Relaxed surfaces of BaNiO3 (P63/mmc)

Miller indices refer to the conventional cell with roughly a = 5.6 Å, c = 4.8 Å. A slab's termination, or an adsorbate's site, needn't be the most stable one. Unless it was free, the lattice is the bulk crystal's, which may come from another functional.

A (10-10) slab (6 Ba, 6 Ni and 18 O atoms), relaxed in r2SCAN+rVV10:
30
Lattice="4.7584 0 0 0 5.6161 0 0 0 28.7698" pbc="T T F"
Ba 1.19 0 8.088
O 1.19 2.808 8.076
O 3.569 1.541 8.792
O 3.569 4.075 8.792
Ni 2.386 2.808 9.482
Ni 4.752 2.808 9.482
O 1.19 1.556 10.212
O 1.19 4.061 10.212
O 3.569 2.808 10.944
Ba 3.569 0 11.174
Ba 1.19 2.808 12.742
O 1.19 0 12.946
O 3.569 1.246 13.673
O 3.569 4.37 13.673
Ni 0 0 14.385
Ni 2.379 0 14.385
O 1.19 1.246 15.096
O 1.19 4.37 15.096
O 3.569 0 15.823
Ba 3.569 2.808 16.027
Ba 1.19 0 17.596
O 1.19 2.808 17.826
O 3.569 1.556 18.558
O 3.569 4.061 18.558
Ni 0.007 2.808 19.288
Ni 2.373 2.808 19.288
O 1.19 1.541 19.977
O 1.19 4.075 19.977
Ba 3.569 0 20.681
O 3.569 2.808 20.694

A (10-11) slab (8 Ba, 8 Ni and 24 O atoms), relaxed in r2SCAN+rVV10 with the first 16 atoms held:
40
Lattice="5.6161 0 0 2.808 6.8042 0 0 0 28.3361" pbc="T T F"
Ni 5.616 6.655 11.585
O 5.616 4.797 11.739
Ba 2.808 4.665 11.868
O 1.564 0.17 12.937
O 4.052 0.17 12.937
Ni 2.808 1.515 13.285
O 1.564 2.86 13.633
O 4.052 2.86 13.633
Ba 5.616 5.169 14.703
O 2.808 5.037 14.832
Ni 2.808 3.179 14.986
O 2.808 1.32 15.14
Ba 5.616 1.188 15.269
O 1.564 3.497 16.339
O 4.052 3.497 16.339
Ni 2.808 4.843 16.687
O 5.616 5.16 7.973
O 5.616 1.515 8.127
Ni 5.616 3.288 8.143
Ba 2.808 5.681 8.243
Ba 2.808 1.542 8.796
O 4.269 3.681 9.472
O 6.964 3.681 9.472
Ni 5.616 4.969 9.838
O 4.366 6.381 10.23
O 6.866 6.381 10.23
O 2.808 1.721 11.425
Ba 5.616 1.949 11.427
O 4.057 6.197 17.023
O 7.175 6.197 17.023
Ba 2.808 1.728 18.156
O 5.616 1.628 18.341
Ni 2.808 6.506 18.394
O 2.808 4.657 18.512
Ba 5.616 4.747 18.937
O 1.244 0.051 19.711
O 4.372 0.051 19.711
Ni 5.616 1.313 20.143
O 4.9 2.869 20.774
O 6.332 2.869 20.774

A (10-12) slab (10 Ba, 10 Ni and 30 O atoms), relaxed in r2SCAN+rVV10:
50
Lattice="5.6161 0 0 0 10.8288 0 0 0 25.8548" pbc="T T F"
O 0.716 10.601 7.545
O 4.9 10.601 7.545
O 2.808 4.866 8.088
Ni 0 1.096 8.575
Ba 0 4.46 8.579
Ni 2.808 6.471 8.637
O 2.808 8.309 9.083
Ba 0 8.654 9.268
O 1.228 2.232 9.413
O 4.388 2.232 9.413
O 1.499 6.383 9.968
O 4.117 6.383 9.968
O 0 0.241 10.419
Ba 2.808 0.25 10.5
Ni 0 2.067 10.787
Ni 2.808 7.525 10.758
O 0 3.903 11.227
Ba 2.808 4.089 11.173
O 1.572 8.684 11.544
O 4.044 8.684 11.544
O 1.258 1.97 12.194
O 4.358 1.97 12.194
O 2.808 6.732 12.475
Ba 0 6.562 12.604
Ni 0 3.136 12.927
Ni 2.808 8.551 12.927
Ba 0 10.54 13.251
O 2.808 10.37 13.38
O 1.258 4.303 13.661
O 4.358 4.303 13.661
O 1.572 8.418 14.311
O 4.044 8.418 14.311
O 0 2.369 14.628
Ba 2.808 2.184 14.682
Ni 0 4.205 15.068
Ni 2.808 9.577 15.097
O 0 6.032 15.435
Ba 2.808 6.023 15.355
O 1.499 10.718 15.887
O 4.117 10.718 15.887
O 1.228 4.041 16.441
O 4.388 4.041 16.441
Ba 0 8.448 16.586
O 2.808 8.793 16.772
Ni 2.808 10.631 17.218
Ba 0 1.813 17.276
Ni 0 5.177 17.279
O 2.808 1.407 17.767
O 0.716 6.5 18.31
O 4.9 6.5 18.31

A (30-32) slab (16 Ba, 16 Ni and 48 O atoms), relaxed in r2SCAN+rVV10 with the first 28 atoms held:
80
Lattice="5.6161 0 0 0 17.2742 0 0 0 26.518" pbc="T T F"
O 1.244 11.218 11.326
O 4.372 11.218 11.326
O 2.808 16.676 11.766
Ba 2.808 13.693 11.919
Ba 0 16.572 11.919
O 0 13.588 12.072
O 1.564 1.772 12.513
O 4.052 1.772 12.513
Ni 2.808 3.16 12.589
Ni 0 11.797 12.589
O 1.564 4.547 12.666
O 4.052 4.547 12.666
O 0 10.005 13.106
Ba 0 7.022 13.259
Ba 2.808 9.901 13.259
O 2.808 6.917 13.412
Ni 2.808 5.126 13.929
O 1.244 12.375 13.852
O 4.372 12.375 13.852
Ni 0 13.763 13.929
O 1.244 15.15 14.005
O 4.372 15.15 14.005
O 2.808 3.334 14.446
Ba 2.808 0.351 14.599
Ba 0 3.23 14.599
O 0 0.246 14.752
O 1.564 5.704 15.192
O 4.052 5.704 15.192
O 2.808 16.144 8.013
O 0.718 4.287 8.231
O 4.898 4.287 8.231
Ba 0 16.76 8.236
Ni 0 5.961 8.48
Ni 2.808 14.387 8.577
O 1.246 7.313 8.656
O 4.37 7.313 8.656
O 2.808 12.649 8.858
Ba 2.808 9.649 9.246
O 0 9.706 9.399
Ba 0 12.723 9.481
O 1.472 15.068 9.773
O 4.144 15.068 9.773
Ni 0 7.883 9.875
Ni 2.808 16.44 9.865
O 1.556 0.578 9.974
O 4.06 0.578 9.974
O 0 6.055 10.396
Ba 0 3.148 10.609
Ba 2.808 6.042 10.555
O 2.808 3.005 10.761
Ni 2.808 1.188 11.22
O 1.264 8.467 11.167
O 4.352 8.467 11.167
Ni 0 9.83 11.245
Ni 2.808 7.092 15.273
Ni 0 15.734 15.298
O 1.544 8.456 15.351
O 4.072 8.456 15.351
O 0 13.918 15.757
Ba 2.808 13.775 15.909
Ba 0 10.881 15.963
O 2.808 10.867 16.122
O 1.252 16.344 16.544
O 4.364 16.344 16.544
Ni 2.808 9.039 16.643
Ni 0 0.482 16.653
O 1.336 1.854 16.745
O 4.28 1.854 16.745
Ba 2.808 4.199 17.037
O 2.808 7.216 17.119
Ba 0 7.274 17.272
O 0 4.273 17.66
Ni 0 2.535 17.941
O 1.562 9.609 17.862
O 4.054 9.609 17.862
Ni 2.808 10.961 18.038
Ba 2.808 0.162 18.282
O 2.09 12.636 18.287
O 3.526 12.636 18.287
O 0 0.778 18.505

A (11-22) slab (12 Ba, 12 Ni and 36 O atoms), relaxed in r2SCAN+rVV10 with the first 28 atoms held:
60
Lattice="7.3609 0 0 0 9.7273 0 0 0 27.4955" pbc="T T F"
Ni 0.329 0 11.427
Ni 4.01 4.864 11.427
O 5.728 5.582 11.53
O 2.047 9.009 11.53
O 1.098 1.436 12.335
O 4.779 3.427 12.335
Ba 1.098 6.485 12.335
Ba 4.779 8.106 12.335
O 3.83 5.582 13.139
O 0.149 9.009 13.139
Ni 1.867 0 13.242
Ni 5.548 4.864 13.242
O 3.585 0.718 13.346
O 7.266 4.146 13.346
Ba 6.317 1.621 14.15
Ba 2.636 3.242 14.15
O 6.317 6.3 14.15
O 2.636 8.291 14.15
O 1.687 0.718 14.954
O 5.368 4.146 14.954
Ni 3.405 0 15.057
Ni 7.086 4.864 15.057
O 1.443 5.582 15.161
O 5.123 9.009 15.161
O 4.174 1.436 15.965
O 0.494 3.427 15.965
Ba 4.174 6.485 15.965
Ba 0.494 8.106 15.965
O 6.761 8.61 8.036
Ba 5.687 6.463 8.999
Ba 1.877 8.187 8.98
O 0.823 5.526 9.364
O 4.509 8.948 9.432
Ni 6.238 9.491 9.479
Ni 2.446 4.887 9.61
O 0.588 0.669 9.711
O 4.157 4.136 9.686
O 3.298 6.342 10.467
O 6.985 8.234 10.6
Ba 3.488 1.572 10.758
Ba 7.12 3.219 10.775
O 5.976 0.735 11.215
O 2.284 4.056 11.331
O 6.913 5.567 16.735
O 3.222 9.032 16.738
Ni 1.264 4.878 16.885
Ni 4.941 9.717 16.881
O 6.708 0.711 17.031
O 3.041 4.163 17.077
O 2.061 6.29 17.752
O 5.737 8.348 17.807
Ba 2.256 1.656 17.964
Ba 5.998 3.289 18.057
O 4.773 0.726 18.569
O 1.12 4.137 18.569
Ni 6.447 0.094 18.704
Ni 2.763 4.918 18.726
O 4.477 5.156 19.309
O 0.171 1.121 19.46
O 3.914 3.906 19.73

A (20-21) slab (10 Ba, 10 Ni and 30 O atoms), relaxed in r2SCAN+rVV10 with the first 20 atoms held:
50
Lattice="5.6161 0 0 2.808 10.6875 0 0 0 26.5448" pbc="T T F"
Ni 2.808 6.261 11.246
O 2.808 4.548 11.984
Ba 5.616 4.464 12.149
O 4.052 9.765 12.231
O 7.18 9.765 12.231
Ni 2.808 8.379 12.329
O 4.052 6.993 12.427
O 7.18 6.993 12.427
Ba 2.808 1.607 12.509
O 5.616 1.523 12.674
Ni 2.808 10.498 13.412
O 2.808 8.785 14.149
Ba 5.616 8.701 14.314
O 1.244 3.315 14.396
O 4.372 3.315 14.396
Ni 5.616 1.929 14.494
O 1.244 0.543 14.593
O 4.372 0.543 14.593
Ba 2.808 5.845 14.675
O 5.616 5.76 14.84
O 4.899 8.922 7.807
O 6.333 8.922 7.807
O 1.561 1.262 7.949
O 4.056 1.262 7.949
Ni 5.616 10.604 7.925
Ba 5.616 3.587 8.253
O 2.808 3.667 8.388
Ni 2.808 1.985 9.094
O 2.808 0.156 9.761
Ba 5.616 0.171 9.95
O 1.554 5.501 10.088
O 4.062 5.501 10.088
Ni 2.808 4.128 10.164
Ba 5.616 7.868 10.232
O 1.547 2.723 10.289
O 4.069 2.723 10.289
O 2.808 8.002 10.54
Ni 5.616 4.058 15.617
Ba 2.808 2.111 16.308
O 5.616 2.299 16.319
O 4.27 7.605 16.604
O 6.962 7.605 16.604
Ba 2.808 9.915 16.595
Ni 5.616 6.243 16.699
O 4.362 4.8 16.779
O 6.87 4.8 16.779
O 5.616 10.142 17.192
Ni 5.616 8.445 17.72
Ba 2.808 6.192 18.295
O 5.616 6.775 18.502

A (30-31) slab (14 Ba, 14 Ni and 42 O atoms), relaxed in r2SCAN+rVV10 with the first 29 atoms held:
70
Lattice="5.6161 0 0 2.808 15.0809 0 0 0 27.3095" pbc="T T F"
O 2.808 1.346 11.561
O 1.564 3.83 11.649
O 4.052 3.83 11.649
Ba 5.616 1.287 11.736
Ni 2.808 7.44 12.12
Ba 5.616 13.593 12.504
O 4.052 11.049 12.591
O 7.18 11.049 12.591
O 2.808 13.533 12.679
Ni 2.808 9.692 12.887
O 2.808 5.85 13.096
O 1.564 8.334 13.184
O 4.052 8.334 13.184
Ba 5.616 5.791 13.271
Ni 2.808 11.944 13.655
Ba 2.808 3.016 14.038
O 1.244 0.473 14.126
O 4.372 0.473 14.126
O 5.616 2.956 14.213
Ni 2.808 14.196 14.422
O 2.808 10.355 14.631
O 4.052 12.838 14.718
O 7.18 12.838 14.718
Ba 5.616 10.295 14.806
Ni 5.616 1.367 15.189
Ba 2.808 7.52 15.573
O 1.244 4.977 15.661
O 4.372 4.977 15.661
O 5.616 7.46 15.748
O 5.616 14.898 8.084
Ba 5.616 0.415 8.204
Ni 5.616 13.358 9.1
O 1.548 2.022 9.506
O 4.069 2.022 9.506
O 2.808 4.515 9.616
Ba 5.616 4.64 9.683
Ni 2.808 0.604 9.793
O 5.616 11.751 9.855
O 4.272 14.347 10.081
O 6.96 14.347 10.081
Ba 2.808 12.047 10.422
Ni 2.808 2.918 10.553
O 1.547 6.544 11.064
O 4.069 6.544 11.064
O 2.808 9.066 11.144
Ba 5.616 9.189 11.101
Ni 2.808 5.197 11.334
Ni 5.616 3.612 15.976
O 2.808 14.826 16.138
O 1.262 2.27 16.234
O 4.354 2.27 16.234
Ba 5.616 14.965 16.406
Ni 5.616 5.881 16.749
Ba 2.808 12.086 17.128
O 4.357 9.514 17.164
O 6.875 9.514 17.164
O 5.616 12.126 17.311
Ni 5.616 8.141 17.492
Ba 2.808 4.284 17.72
O 5.616 4.294 17.685
O 4.358 6.792 17.778
O 6.874 6.792 17.778
Ni 5.616 10.419 18.241
O 4.899 14.317 18.972
O 6.333 14.317 18.972
Ni 5.616 12.635 19.097
O 5.616 8.855 19.186
Ba 2.808 8.96 19.274
O 4.368 11.3 19.27
O 6.864 11.3 19.27

A (30-32) slab (16 Ba, 16 Ni and 48 O atoms), relaxed in r2SCAN+rVV10 with the first 31 atoms held:
80
Lattice="5.6161 0 0 0 17.2742 0 0 0 27.2642" pbc="T T F"
O 0 9.656 11.479
O 1.564 15.114 11.919
O 4.052 15.114 11.919
Ni 0 7.864 11.996
Ni 2.808 16.502 11.996
O 1.564 0.615 12.072
O 4.052 0.615 12.072
O 0 6.073 12.513
Ba 0 3.089 12.666
Ba 2.808 5.968 12.666
O 2.808 2.985 12.818
Ni 2.808 1.193 13.335
O 1.244 8.443 13.259
O 4.372 8.443 13.259
Ni 0 9.831 13.335
O 1.244 11.218 13.412
O 4.372 11.218 13.412
O 2.808 16.676 13.852
Ba 2.808 13.693 14.005
Ba 0 16.572 14.005
O 0 13.588 14.158
O 1.564 1.772 14.599
O 4.052 1.772 14.599
Ni 2.808 3.16 14.675
Ni 0 11.797 14.675
O 1.564 4.547 14.752
O 4.052 4.547 14.752
O 0 10.005 15.192
Ba 0 7.022 15.345
Ba 2.808 9.901 15.345
O 2.808 6.917 15.498
O 0.716 0.362 7.554
O 4.9 0.362 7.554
Ni 0 2.006 7.899
O 1.249 3.332 8.097
O 4.367 3.332 8.097
Ba 2.808 5.593 8.686
O 0 5.656 8.838
O 2.091 10.938 8.946
O 3.525 10.938 8.946
Ni 2.808 12.596 9.246
Ni 0 3.901 9.325
O 1.565 13.928 9.418
O 4.051 13.928 9.418
O 0 1.996 9.734
Ba 0 16.155 9.737
Ba 2.808 1.965 9.934
O 2.808 16.331 10.171
O 1.261 4.476 10.603
O 4.356 4.476 10.603
Ni 2.808 14.529 10.639
Ni 0 5.886 10.657
O 1.255 7.254 10.753
O 4.361 7.254 10.753
O 2.808 12.667 11.106
Ba 2.808 9.575 11.19
Ba 0 12.627 11.285
O 1.251 12.357 15.959
O 4.365 12.357 15.959
Ni 0 13.814 16.05
Ni 2.808 5.124 16.053
O 1.341 15.161 16.158
O 4.275 15.161 16.158
Ba 2.808 0.162 16.414
Ba 0 3.096 16.482
O 2.808 3.295 16.53
O 0 0.285 17.046
O 1.552 5.705 17.298
O 4.064 5.705 17.298
Ni 2.808 7.14 17.405
Ni 0 15.817 17.373
O 1.458 8.498 17.492
O 4.159 8.498 17.492
Ba 0 10.756 17.743
Ba 2.808 13.476 17.765
O 0 14.012 17.923
O 2.808 10.919 18.365
Ni 2.808 9.172 18.707
Ba 0 6.869 18.987
O 2.808 7.421 19.265

A (11-21) slab (10 Ba, 10 Ni and 30 O atoms), relaxed in r2SCAN+rVV10 with the first 16 atoms held:
50
Lattice="7.3609 0 0 0.9336 7.3014 0 0 0 27.8917" pbc="T T F"
Ni 7.69 6.769 12.132
O 5.972 6.214 12.599
O 6.576 1.223 12.737
Ba 3.241 5.012 12.737
O 1.703 2.455 12.875
Ni 0.934 0.822 13.341
O 1.098 6.49 13.808
O 2.652 0.421 13.946
Ba 6.921 3.933 13.946
O 4.19 2.731 14.084
Ni 2.472 2.176 14.55
O 0.754 1.62 15.017
Ba 5.383 0.419 15.155
O 2.292 3.931 15.155
O 4.779 5.163 15.293
Ni 4.01 3.53 15.76
O 3.645 4.227 8.056
Ba 5.366 7.182 8.294
Ni 2.797 2.691 8.528
O 2.109 1.038 8.658
O 5.001 2.191 9.171
O 6.337 4.664 9.208
Ba 1.923 5.911 9.334
Ni 4.617 3.956 9.628
O 2.856 3.431 10.172
Ba 7.505 2.36 10.34
O 4.411 5.796 10.283
O 6.93 7.055 10.43
Ni 6.137 5.404 10.893
O 5.4 3.779 11.369
O 7.869 5.019 11.504
O 1.118 0.025 11.654
Ba 3.933 1.337 11.652
O 3.232 1.89 16.231
O 5.724 3.136 16.398
Ba 2.723 6.649 16.435
O 7.246 5.488 16.505
Ni 5.533 4.921 17.001
O 3.814 4.295 17.419
Ba 1.074 3.283 17.589
O 5.372 6.711 17.564
O 7.035 0.696 17.756
Ni 7.09 6.283 18.212
O 6.319 4.667 18.623
Ba 4.73 1.93 18.705
O 1.454 5.885 18.722
O 2.084 1.223 19.211
Ni 0.459 0.279 19.362
O 7.07 7.2 19.823
O 1.051 1.915 19.943

A (21-32) slab (16 Ba, 16 Ni and 48 O atoms), relaxed in r2SCAN+rVV10 with the first 30 atoms held:
80
Lattice="7.3609 0 0 1.2089 12.1384 0 0 0 27.3331" pbc="T T F"
O 7.456 9.899 11.564
O 1.389 5.943 11.994
O 5.918 12.136 12.16
Ba 1.978 1.202 12.264
O 6.263 7.123 12.375
Ni 7.032 5.429 12.506
Ni 7.636 11.498 12.506
O 0.44 3.735 12.638
Ba 4.725 9.656 12.749
O 1.993 10.861 12.853
O 5.314 4.916 13.019
O 6.607 0.959 13.449
O 3.776 7.152 13.614
Ba 1.044 8.357 13.719
O 4.12 2.14 13.829
Ni 4.889 0.446 13.961
Ni 5.494 6.515 13.961
O 6.867 10.89 14.093
Ba 2.582 4.673 14.204
O 7.212 5.878 14.308
O 4.38 12.071 14.474
O 5.674 8.114 14.903
O 1.633 2.169 15.069
Ba 6.263 3.374 15.173
O 3.187 9.295 15.284
Ni 3.351 1.532 15.416
Ni 3.956 7.601 15.416
O 4.725 5.907 15.548
Ba 1.649 11.828 15.658
O 5.069 0.894 15.762
O 6.49 1.816 7.633
O 4.221 9.884 7.995
Ba 6.984 4.387 8.147
O 5.939 6.766 8.179
Ni 4.921 8.166 8.177
Ni 4.981 2.003 8.403
Ba 1.116 0.373 8.536
O 3.199 7.755 8.663
O 4.531 3.628 8.983
O 3.411 1.501 9.189
O 1.621 9.995 9.243
O 2.004 4.939 9.445
Ni 2.803 3.232 9.478
Ni 3.364 9.347 9.547
Ba 6.03 11.217 9.613
O 5.144 8.727 9.942
O 1.068 2.748 9.989
Ba 7.791 7.578 10.006
O 3.52 10.991 10.514
O 6.864 4.974 10.683
Ba 4.064 6.212 10.802
O 8.382 12.123 10.885
Ni 1.242 4.321 11.025
Ni 1.815 10.428 11.039
O 2.601 8.75 11.164
O 2.955 3.678 11.396
Ba 5.563 2.636 11.543
O 2.237 7.055 15.886
O 3.535 3.142 16.316
O 8.028 9.363 16.525
O 1.041 4.34 16.701
Ni 1.795 2.629 16.89
Ni 2.395 8.679 16.865
Ba 5.128 10.481 16.877
O 2.611 0.957 16.992
O 4.101 8.015 17.195
Ba 6.767 6.876 17.311
O 7.428 2.201 17.401
O 2.559 10.25 17.787
O 5.909 4.318 17.974
Ba 3.02 5.698 18.142
Ni 7.645 3.91 18.268
Ni 8.165 9.729 18.3
O 1.608 8.056 18.375
Ba 4.671 2.126 18.452
O 2.025 3.184 18.613
O 7.727 11.455 18.603
O 6.604 9.125 18.739
O 6.457 11.775 18.832
O 0.648 5.368 19.116

A (21-32) slab (16 Ba, 16 Ni and 48 O atoms), relaxed in r2SCAN+rVV10 with the first 30 atoms held:
80
Lattice="7.3609 0 0 1.2089 12.1384 0 0 0 27.3331" pbc="T T F"
O 7.456 9.899 11.564
O 1.389 5.943 11.994
O 5.918 12.136 12.16
Ba 1.978 1.202 12.264
O 6.263 7.123 12.375
Ni 7.032 5.429 12.506
Ni 7.636 11.498 12.506
O 0.44 3.735 12.638
Ba 4.725 9.656 12.749
O 1.993 10.861 12.853
O 5.314 4.916 13.019
O 6.607 0.959 13.449
O 3.776 7.152 13.614
Ba 1.044 8.357 13.719
O 4.12 2.14 13.829
Ni 4.889 0.446 13.961
Ni 5.494 6.515 13.961
O 6.867 10.89 14.093
Ba 2.582 4.673 14.204
O 7.212 5.878 14.308
O 4.38 12.071 14.474
O 5.674 8.114 14.903
O 1.633 2.169 15.069
Ba 6.263 3.374 15.173
O 3.187 9.295 15.284
Ni 3.351 1.532 15.416
Ni 3.956 7.601 15.416
O 4.725 5.907 15.548
Ba 1.649 11.828 15.658
O 5.069 0.894 15.762
O 6.486 1.813 7.636
O 4.223 9.887 7.996
Ba 6.982 4.387 8.148
O 5.94 6.766 8.179
Ni 4.922 8.168 8.177
Ni 4.975 2.004 8.403
Ba 1.119 0.376 8.54
O 3.2 7.757 8.662
O 4.532 3.63 8.984
O 3.418 1.497 9.216
O 1.623 9.997 9.243
O 2.003 4.939 9.444
Ni 2.802 3.234 9.475
Ni 3.365 9.348 9.547
Ba 6.032 11.218 9.612
O 5.145 8.727 9.943
O 1.067 2.749 9.988
Ba 7.796 7.577 10.003
O 3.521 10.991 10.516
O 6.863 4.975 10.685
Ba 4.067 6.209 10.796
O 8.383 12.123 10.885
Ni 1.243 4.321 11.025
Ni 1.816 10.428 11.039
O 2.602 8.75 11.165
O 2.954 3.681 11.405
Ba 5.56 2.635 11.54
O 2.241 7.049 15.889
O 3.537 3.141 16.32
O 8.034 9.335 16.502
O 1.044 4.336 16.706
Ni 1.8 2.626 16.894
Ni 2.398 8.674 16.869
Ba 5.109 10.505 16.912
O 2.615 0.955 16.995
O 4.104 8.018 17.196
Ba 6.782 6.849 17.283
O 7.436 2.198 17.414
O 2.522 10.248 17.789
O 5.914 4.307 17.98
Ba 3.046 5.676 18.13
O 7.561 11.417 18.141
Ni 7.653 3.905 18.275
Ni 8.115 9.681 18.274
Ba 4.713 2.08 18.428
O 1.605 8.051 18.38
O 2.033 3.18 18.616
O 6.559 9.059 18.678
O 6.62 11.762 19.029
O 0.662 5.359 19.123

A (21-32) slab (16 Ba, 16 Ni and 48 O atoms), relaxed in r2SCAN+rVV10:
80
Lattice="7.3609 0 0 1.2089 12.1384 0 0 0 27.8669" pbc="T T F"
O 0.668 2.684 8.226
O 1.265 11.795 8.532
O 6.713 4.947 8.641
O 3.076 8.834 8.684
Ni 1.929 10.106 8.769
Ba 3.838 6.257 8.907
Ni 1.071 4.208 8.988
Ba 5.605 2.559 9.119
O 7.609 9.777 9.25
O 2.828 3.799 9.255
O 1.306 5.959 9.843
O 6.067 12.05 9.825
Ba 1.898 1.299 10.003
Ni 7.774 11.396 10.12
O 6.108 7.18 10.26
Ni 6.931 5.507 10.361
O 2.194 10.686 10.437
O 7.684 3.803 10.566
Ba 4.814 9.684 10.591
O 5.199 4.992 10.922
O 6.754 0.878 11.051
Ba 1.035 8.276 11.441
O 4.243 2.046 11.504
O 3.655 7.23 11.496
Ni 5.036 0.363 11.614
O 7.032 10.813 11.749
Ni 5.385 6.587 11.854
Ba 2.56 4.651 12.013
O 4.53 11.977 12.143
O 7.102 5.973 12.203
O 1.756 2.068 12.768
O 5.551 8.203 12.787
Ba 6.236 3.388 13.005
Ni 3.483 1.435 13.096
O 3.053 9.387 13.175
Ni 3.834 7.692 13.305
O 5.21 0.811 13.425
Ba 1.643 11.821 13.44
O 4.605 6 13.453
O 2.117 7.185 13.825
O 3.652 3.033 14.042
O 1.164 4.218 14.414
O 7.92 9.407 14.442
Ba 5.335 10.536 14.427
Ni 1.935 2.526 14.562
O 2.716 0.831 14.692
Ni 2.286 8.784 14.771
Ba 6.894 6.83 14.862
O 0.218 2.015 15.079
O 4.013 8.15 15.099
O 6.028 4.245 15.664
O 2.448 10.379 15.724
Ba 3.209 5.568 15.854
Ni 0.384 3.631 16.013
O 7.307 11.543 16.118
Ni 8.094 9.855 16.253
Ba 4.734 1.942 16.426
O 2.114 2.988 16.371
O 1.526 8.172 16.363
O 6.376 9.34 16.816
O 0.57 5.226 16.945
Ba 0.955 0.535 17.276
O 5.446 6.415 17.301
O 4.784 11.671 17.43
Ni 6.199 4.711 17.506
O 7.022 3.038 17.607
Ni 6.564 10.96 17.746
Ba 3.871 8.919 17.864
O 4.463 4.259 18.024
O 8.272 10.306 18.042
O 5.521 0.441 18.617
O 2.941 6.419 18.612
Ba 7.525 7.659 18.747
Ni 4.698 6.01 18.879
Ba 1.931 3.961 18.96
Ni 3.84 0.112 19.098
O 2.693 1.384 19.183
O 6.416 5.272 19.225
O 5.713 10.561 19.335
O 5.101 7.534 19.64

A (11-22) slab (12 Ba, 12 Ni and 36 O atoms), relaxed in r2SCAN+rVV10 with the first 24 atoms held:
60
Lattice="7.3609 0 0 0 9.7273 0 0 0 26.6914" pbc="T T F"
Ba 0.165 1.621 11.53
Ba 3.845 3.242 11.53
O 0.165 6.3 11.53
O 3.845 8.291 11.53
O 2.896 0.718 12.335
O 6.576 4.146 12.335
Ni 4.614 0 12.438
Ni 0.934 4.864 12.438
O 2.652 5.582 12.542
O 6.332 9.009 12.542
O 5.383 1.436 13.346
O 1.703 3.427 13.346
Ba 5.383 6.485 13.346
Ba 1.703 8.106 13.346
O 0.754 5.582 14.15
O 4.434 9.009 14.15
Ni 6.152 0 14.253
Ni 2.472 4.864 14.253
O 0.509 0.718 14.357
O 4.19 4.146 14.357
Ba 3.241 1.621 15.161
Ba 6.921 3.242 15.161
O 3.241 6.3 15.161
O 6.921 8.291 15.161
O 0.87 8.135 8.171
Ba 1.069 3.132 8.282
O 3.464 4.479 8.475
O 7.352 0.812 8.754
Ni 5.111 4.736 8.826
O 6.835 5.455 8.815
Ni 1.49 9.603 8.856
O 3.28 8.957 8.953
Ba 5.971 8.343 9.487
O 2.361 1.449 9.686
O 5.995 3.42 9.699
Ba 2.294 6.587 9.786
O 5.006 5.606 10.415
Ni 3.118 0.032 10.598
Ni 6.741 4.879 10.596
O 1.38 9.059 10.552
O 1.093 4.158 10.705
O 4.821 0.724 10.769
O 2.264 4.14 15.922
O 5.992 0.706 15.986
Ni 3.967 4.832 16.093
O 5.706 5.532 16.14
Ni 0.345 9.712 16.095
O 2.079 8.985 16.276
Ba 4.791 8.004 16.905
O 1.09 1.444 16.992
O 4.725 3.415 17.006
Ba 1.115 6.248 17.204
O 3.806 5.634 17.739
Ni 5.596 4.988 17.835
Ni 1.975 0.128 17.866
O 7.095 4.051 17.938
O 0.251 9.136 17.876
O 3.622 0.385 18.216
Ba 6.017 1.731 18.409
O 6.215 6.456 18.52

A (11-21) slab (20 Ba, 20 Ni and 60 O atoms), relaxed in r2SCAN+rVV10:
100
Lattice="9.7273 0 0 0 11.0503 0 0 0 27.8917" pbc="T T F"
O 0.752 5.739 8.011
Ba 6.478 8.211 8.092
O 6.481 2.243 8.164
O 5.695 10.734 8.176
O 9.029 8.909 8.421
Ni 9.687 7.291 8.472
Ni 5.018 1.445 8.692
Ba 8.173 0.576 9.049
O 8.296 6.296 8.972
O 3.511 0.327 9.201
O 4.238 2.998 9.151
O 9.025 3.519 9.2
Ba 3.223 5.384 9.219
O 4.154 8.655 9.276
Ni 9.708 5.159 9.609
Ni 4.878 10.323 9.769
O 0.719 6.938 10.046
O 5.624 0.904 10.292
Ba 6.525 3.801 10.301
O 1.375 4.154 10.29
Ba 1.698 9.557 10.301
O 0.686 1.392 10.393
O 5.551 6.543 10.437
O 6.312 9.22 10.414
Ni 9.71 3.07 10.839
Ni 4.83 8.217 10.942
O 8.981 4.752 11.293
Ba 3.195 1.896 11.397
O 8.279 2.02 11.422
O 4.122 9.86 11.448
O 3.394 7.164 11.52
Ba 8.076 7.342 11.6
O 8.992 10.359 11.556
O 4.111 4.511 11.725
Ni 9.699 0.977 12.041
Ni 4.832 6.165 12.152
O 0.686 2.633 12.541
O 5.539 7.813 12.624
O 1.401 10.98 12.636
O 6.271 5.152 12.788
Ba 1.578 5.297 12.809
O 0.691 8.282 12.802
Ba 6.455 10.79 12.78
O 5.554 2.472 12.97
Ni 9.695 9.955 13.246
Ni 4.839 4.13 13.406
O 8.974 0.557 13.713
O 4.12 5.805 13.835
Ba 3.216 8.783 13.92
O 8.265 8.921 13.865
O 3.402 3.117 14.027
Ba 8.079 3.256 13.971
O 8.984 6.234 14.056
O 4.11 0.432 14.179
Ni 9.703 7.909 14.485
Ni 4.832 2.084 14.646
O 0.69 9.567 14.921
Ba 1.591 1.249 15.112
O 5.554 3.757 15.089
Ba 6.442 6.742 15.083
O 1.408 6.887 15.104
O 6.265 1.058 15.256
O 0.676 4.226 15.268
O 5.55 9.406 15.351
Ni 9.695 5.874 15.739
Ni 4.835 0.011 15.851
O 8.975 7.528 16.166
O 4.128 1.68 16.335
Ba 3.212 4.697 16.292
O 8.986 2.179 16.443
O 8.258 4.874 16.371
O 3.416 10.018 16.47
Ba 8.059 10.143 16.495
O 4.117 7.287 16.598
Ni 9.694 3.822 16.95
Ni 4.846 8.969 17.053
O 1.449 2.819 17.478
O 0.688 5.496 17.454
O 5.549 10.647 17.499
O 0.76 0.085 17.6
Ba 6.562 2.481 17.591
O 6.238 7.885 17.602
Ba 1.662 8.238 17.591
O 5.583 5.101 17.846
Ni 0.015 1.716 18.123
Ni 4.845 6.88 18.283
O 9.018 3.383 18.616
O 8.374 0.661 18.691
Ba 8.087 6.655 18.672
O 4.162 8.52 18.692
O 9.102 9.041 18.741
Ba 3.31 0.412 18.843
O 3.432 5.743 18.92
Ni 0.155 10.594 19.199
Ni 4.823 4.748 19.42
O 4.165 3.13 19.47
O 0.831 1.305 19.716
O 1.617 9.796 19.728
Ba 1.615 3.828 19.8
O 5.615 6.3 19.88
